Relaxed surfaces of IrNiSe2As2 (Pc)

Miller indices refer to the conventional cell with roughly a = 5.9 Å, b = 5.9 Å, c = 5.9 Å, beta = 90.0°. A slab's termination, or an adsorbate's site, needn't be the most stable one. Unless it was free, the lattice is the bulk crystal's, which may come from another functional.

A (010) slab (16 As, 8 Ir, 8 Ni and 16 Se atoms), relaxed in r2SCAN:
48
Lattice="5.9528 0 0 -0.1411 11.8107 0 0 0 24.6574" pbc="T T F"
Se 2.125 2.16 7.21
Se 0.6 5.058 7.185
Se 2.055 8.066 7.21
Se 0.529 10.964 7.185
Ni -0.035 2.919 8.042
Ir 2.848 5.866 8.024
Ni -0.105 8.824 8.042
Ir 2.777 11.771 8.024
As 5.223 0.674 8.528
As 3.638 3.607 8.505
As 5.152 6.579 8.528
As 3.567 9.513 8.505
As 0.726 3.701 10.121
As 0.656 9.606 10.121
As 2.279 0.779 10.151
As 2.208 6.684 10.151
Ir 0.07 0.031 10.81
Ni 2.968 2.99 10.814
Ir -0.001 5.936 10.81
Ni 2.897 8.896 10.814
Se 3.633 5.234 11.507
Se 3.562 11.139 11.507
Se 5.269 2.329 11.573
Se 5.198 8.234 11.573
Se 2.292 2.329 13.084
Se 2.222 8.234 13.084
Se 0.656 5.234 13.15
Se 0.586 11.139 13.15
Ir 3.046 0.031 13.847
Ni -0.009 2.99 13.843
Ir 2.976 5.936 13.847
Ni -0.079 8.896 13.843
As 5.255 0.779 14.507
As 3.703 3.701 14.537
As 5.185 6.684 14.507
As 3.632 9.606 14.537
As 2.247 0.674 16.13
As 2.176 6.579 16.13
As 0.662 3.607 16.152
As 0.591 9.513 16.152
Ni 2.942 2.919 16.615
Ir 5.824 5.866 16.633
Ni 2.871 8.824 16.615
Ir 5.753 11.771 16.633
Se 5.102 2.16 17.447
Se 5.031 8.066 17.447
Se 3.576 5.058 17.472
Se 3.506 10.964 17.472
